Relaxed structures: In0.0625Al0.9375As/In0.6875Al0.1875Ga0.125As0.1875P0.8125 on InP(001)

Each layer is strained to the substrate's lattice, and an alloy is one quasirandom cell.

Bulk In0.6875Al0.1875Ga0.125As0.1875P0.8125, strained in its (001) plane (3 Al, 3 As, 2 Ga, 11 In and 13 P atoms), relaxed in r2SCAN+rVV10:
32
Lattice="8.3226 0 0 0 8.3226 0 0 0 11.3423" pbc="T T T"
In 4.236 0.005 0.686
In 8.251 0.043 0.74
Ga 8.248 4.116 0.739
In 4.225 4.156 0.689
P 1.993 4.15 1.974
P 2.101 0.005 2.056
P 6.315 4.152 2.199
P 6.221 0.004 2.284
In 2.117 2.099 3.485
Ga 6.214 2.094 3.503
In 2.106 6.219 3.474
Al 6.215 6.226 3.493
P 4.275 2.092 4.873
As 8.222 2.079 4.901
P 4.273 6.23 4.868
As 8.216 6.243 4.894
In 4.243 0.006 6.368
In 4.239 4.156 6.364
In 8.251 4.164 6.454
In 8.257 8.32 6.462
P 2.101 0.011 7.786
P 2.105 4.153 7.756
P 6.234 0.009 8.019
P 6.216 4.157 7.991
In 2.108 6.227 9.218
Al 6.207 6.227 9.231
In 2.065 2.1 9.253
Al 6.245 2.102 9.266
P 4.268 2.082 10.568
P 4.269 6.241 10.575
P 8.206 2.179 10.654
As 8.211 6.145 10.657

A superlattice of the two layers (26 Al, 29 As, 4 Ga, 18 In and 19 P atoms), relaxed in r2SCAN:
96
Lattice="8.3226 0 0 0 8.3226 0 0 0 33.503" pbc="T T T"
Al 4.206 8.316 0.63
Al 4.202 4.164 0.659
Al 8.298 4.162 0.739
In 8.305 8.317 0.73
As 2.109 4.16 2.03
As 6.227 4.162 2.104
As 2.216 8.32 2.098
As 6.125 8.319 2.169
Al 2.115 2.091 3.429
Al 2.115 6.228 3.431
Al 6.218 2.091 3.471
Al 6.219 6.229 3.476
As 0.015 2.077 4.784
As 4.154 2.09 4.836
As 0.016 6.244 4.786
As 4.154 6.231 4.838
Al 0.008 0 6.163
Al 4.157 0 6.183
Al 0.008 4.16 6.158
Al 4.157 4.16 6.178
As 2.079 0 7.544
As 6.247 0 7.534
As 2.091 4.161 7.524
As 6.235 4.161 7.515
Al 2.097 2.092 8.89
Al 6.225 2.092 8.888
Al 2.097 6.231 8.889
Al 6.225 6.231 8.888
As 0.001 2.174 10.19
As 0.001 6.149 10.19
As 4.158 2.072 10.289
As 4.158 6.253 10.288
Al 0.002 4.162 11.633
Al 4.155 4.163 11.646
In 0.002 0.001 11.652
Al 4.154 0.001 11.691
As 2.073 4.163 13.017
As 6.245 4.163 12.992
As 6.163 0.001 13.127
As 2.153 0.001 13.151
Al 2.067 2.121 14.441
Al 6.245 2.122 14.406
Al 2.063 6.204 14.444
Al 6.25 6.203 14.408
As 4.174 2.105 15.72
As 4.174 6.219 15.718
As 8.298 2.186 15.801
As 8.297 6.141 15.804
In 4.202 0 17.265
In 8.277 0.002 17.29
In 4.194 4.162 17.307
Ga 8.277 4.159 17.314
P 1.981 4.163 18.603
P 2.09 8.321 18.666
P 6.325 4.164 18.757
P 6.227 8.32 18.822
In 2.105 2.095 20.085
Ga 6.223 2.09 20.063
In 2.103 6.227 20.092
Al 6.215 6.233 20.066
P 4.284 2.092 21.445
As 8.21 2.078 21.492
P 4.284 6.231 21.458
As 8.202 6.246 21.488
In 4.25 0.009 22.954
In 4.246 4.153 22.951
In 8.246 4.164 23.045
In 8.252 8.321 23.052
P 2.106 4.153 24.344
P 2.101 0.012 24.368
P 6.235 0.009 24.61
P 6.216 4.156 24.587
In 2.062 2.097 25.841
In 2.104 6.231 25.808
Al 6.207 6.231 25.822
Al 6.245 2.098 25.859
P 4.268 2.069 27.153
P 4.27 6.253 27.161
P 8.202 2.173 27.252
As 8.207 6.149 27.257
In 4.241 0.005 28.636
In 4.226 4.156 28.591
In 8.246 0.042 28.695
Ga 8.241 4.112 28.677
P 2.007 4.147 29.875
P 2.103 0.006 30.008
P 6.289 4.152 30.126
P 6.219 0.007 30.259
In 2.14 2.119 31.411
In 2.125 6.196 31.39
Al 6.195 6.207 31.446
Ga 6.188 2.116 31.468
As 8.243 2.184 32.816
As 8.236 6.132 32.805
P 4.255 2.102 32.883
P 4.255 6.216 32.857
